Relaxed crystal structures

LiBeBN2 (Pmm2), relaxed in r2SCAN:
{"group": "Pmm2", "cell": {"a": 2.632, "b": 3.553, "c": 4.693}, "sites": [["Li", "1d", 0.5, 0.5, 0.182], ["Be", "1c", 0.5, 0, 0.5264], ["B", "1a", 0, 0, 0.0219], ["N", "1c", 0.5, 0, 0.8721], ["N", "1a", 0, 0, 0.3307]]}

LiBeBN2 (Cm), relaxed in r2SCAN:
{"group": "Cm", "cell": {"a": 7.355, "b": 2.638, "c": 4.689, "beta": 103.31}, "sites": [["Li", "2a", 0.714, 0, 0.23], ["Be", "2a", 0.5025, 0, 0.5116], ["B", "2a", -0.0163, 0, -0.0013], ["N", "2a", 0.4884, 0, 0.8508], ["N", "2a", 0.0046, 0, 0.3169]]}

LiBeBN2 (Pmm2), relaxed in r2SCAN:
{"group": "Pmm2", "cell": {"a": 2.643, "b": 3.947, "c": 4.679}, "sites": [["Li", "1b", 0, 0.5, 0.331], ["Be", "1c", 0.5, 0, 0.5765], ["B", "1a", 0, 0, 0.0714], ["N", "1c", 0.5, 0, 0.9224], ["N", "1a", 0, 0, 0.3855]]}

LiBeBN2 (Pc), relaxed in r2SCAN:
{"group": "Pc", "cell": {"a": 3.877, "b": 5.357, "c": 4.612, "beta": 108.49}, "sites": [["Li", "2a", 0.43, 0.3386, 0.781], ["Be", "2a", -0.0304, 0.3656, 0.3193], ["B", "2a", -0.007, 0.8869, 0.3417], ["N", "2a", 0.0037, 0.8881, 0.0232], ["N", "2a", -0.0117, 0.3602, 0.977]]}

LiBeB2N3 (Cm), relaxed in r2SCAN:
{"group": "Cm", "cell": {"a": 4.536, "b": 7.773, "c": 3.855, "beta": 101.8}, "sites": [["Li", "2a", 0.45, 0, 0.43], ["Be", "2a", 0.0644, 0, -0.0556], ["B", "4b", 0.077, 0.33, -0.0273], ["N", "2a", 0.7115, 0, -0.0556], ["N", "4b", 0.2585, 0.1751, -0.0142]]}

LiBeB2N3 (Cm), relaxed in PBE:
{"group": "Cm", "cell": {"a": 4.556, "b": 7.81, "c": 4.042, "beta": 105.65}, "sites": [["Li", "2a", 0.45, 0, 0.43], ["Be", "2a", 0.0315, 0, -0.0401], ["B", "4b", 0.0423, 0.3301, -0.0164], ["N", "2a", 0.6752, 0, -0.0487], ["N", "4b", 0.2263, 0.1756, 0.002]]}

LiBeB2N3 (C2), relaxed in PBE:
{"group": "C2", "cell": {"a": 7.824, "b": 4.544, "c": 3.886, "beta": 100.7}, "sites": [["Li", "2a", 0, 0, 0], ["Be", "2b", 0, 0.3562, 0.5], ["B", "4c", 0.1703, 0.8483, 0.5103], ["N", "2b", 0, 0.7097, 0.5], ["N", "4c", 0.1726, 0.1687, 0.4671]]}

BN (R3m), relaxed in PBE:
{"group": "R3m", "cell": {"a": 2.512, "c": 12.901}, "sites": [["B", "3a", 0, 0, 0], ["N", "3a", 0, 0, 0.3333]]}

LiBeB3N4 (R3m), relaxed in PBE:
{"group": "R3m", "cell": {"a": 5.183, "c": 11.977}, "sites": [["Li", "3a", 0, 0, 0.473], ["Be", "3a", 0, 0, 0.0005], ["B", "9b", 0.4967, 0.5033, -0.0085], ["N", "3a", 0, 0, 0.649], ["N", "9b", 0.1748, 0.8252, -0.0013]]}
